Relaxed point defects in MnAl12 (Im-3)

Each is one defect in a periodic cell, named by the atoms that it adds and removes. Nearby atoms may have rearranged, and its site needn't be the most stable one. Unless it was free, the lattice is the bulk crystal's, which may come from another functional.

One Mn vacancy (Al48Mn3, net moment 1.9 μB), relaxed in r2SCAN:
51
Lattice="0 -7.4568 7.4568 7.4568 7.4568 0 -7.4568 0 7.4568" pbc="T T T"
Al 3.736 2.338 1.452
Al 3.721 5.118 1.452
Al 0 -1.383 2.298
Al 0 1.383 2.298
Al 1.452 3.736 2.338
Al 6.005 3.721 2.338
Al 2.338 1.452 3.736
Al 5.118 1.452 3.721
Mn 3.728 3.728 3.728
Al 2.338 6.005 3.721
Al 5.118 6.005 3.736
Al 1.452 3.721 5.118
Al 6.005 3.736 5.118
Al 0 -1.388 5.195
Al 0 1.388 5.195
Al 3.721 2.338 6.005
Al 3.736 5.118 6.005
Al -5.159 0 6.074
Al -2.262 0 6.069
Al 2.262 0 6.069
Al 5.159 0 6.074
Al -1.383 -5.159 7.457
Al 1.383 -5.159 7.457
Al -1.388 -2.262 7.457
Al 1.388 -2.262 7.457
Mn 0 0 7.457
Al -1.388 2.262 7.457
Al 1.388 2.262 7.457
Al -1.383 5.159 7.457
Al 1.383 5.159 7.457
Al -5.159 0 8.84
Al -2.262 0 8.845
Al 2.262 0 8.845
Al 5.159 0 8.84
Al -3.736 -5.118 8.909
Al -3.721 -2.338 8.909
Al 0 -1.388 9.718
Al 0 1.388 9.718
Al -6.005 -3.736 9.795
Al -1.452 -3.721 9.795
Al -5.118 -6.005 11.177
Al -2.338 -6.005 11.193
Mn -3.728 -3.728 11.185
Al -5.118 -1.452 11.193
Al -2.338 -1.452 11.177
Al -6.005 -3.721 12.575
Al -1.452 -3.736 12.575
Al 0 -1.383 12.616
Al 0 1.383 12.616
Al -3.721 -5.118 13.462
Al -3.736 -2.338 13.462

One Al vacancy (Al47Mn4), relaxed in r2SCAN:
51
Lattice="0 -7.4568 7.4568 7.4568 7.4568 0 -7.4568 0 7.4568" pbc="T T T"
Al 3.707 2.331 1.475
Al 3.738 5.125 1.461
Al 0 -1.287 2.257
Al 1.443 3.717 2.336
Al 6.017 3.75 2.342
Al 2.324 1.449 3.737
Al 5.117 1.462 3.724
Mn 3.749 3.731 3.73
Al 2.348 5.989 3.717
Al 5.14 6.015 3.73
Al 1.477 3.711 5.106
Al 6.009 3.714 5.138
Al 0 -1.387 5.201
Al 0 1.393 5.194
Al -5.192 -0.012 6.049
Al 5.192 -0.012 6.049
Al 3.751 2.328 6.01
Al 3.732 5.119 5.987
Al -2.267 -0.002 6.072
Al 2.267 -0.002 6.072
Al -1.393 5.174 7.443
Al 1.393 5.174 7.443
Al -1.349 -5.23 7.503
Al 1.349 -5.23 7.503
Al -1.402 -2.272 7.463
Al 1.402 -2.272 7.463
Mn 0 -0.001 7.473
Al -1.395 2.277 7.459
Al 1.395 2.277 7.459
Al -5.248 0.011 8.846
Al -2.295 0.009 8.85
Al 2.295 0.009 8.85
Al 5.248 0.011 8.846
Al -3.707 -5.126 8.932
Al -3.738 -2.332 8.917
Al 0 -1.378 9.728
Al 0 1.397 9.725
Al -6.017 -3.707 9.798
Al -1.443 -3.74 9.793
Al -5.117 -5.995 11.181
Al -2.324 -6.008 11.194
Mn -3.749 -3.726 11.187
Al -2.348 -1.468 11.174
Al -5.14 -1.442 11.187
Al -6.009 -3.743 12.595
Al -1.477 -3.746 12.563
Al 0 -1.429 12.61
Al 0 1.373 12.631
Al -3.732 -2.338 13.444
Al -3.751 -5.129 13.466
Mn 0 -0.056 14.831
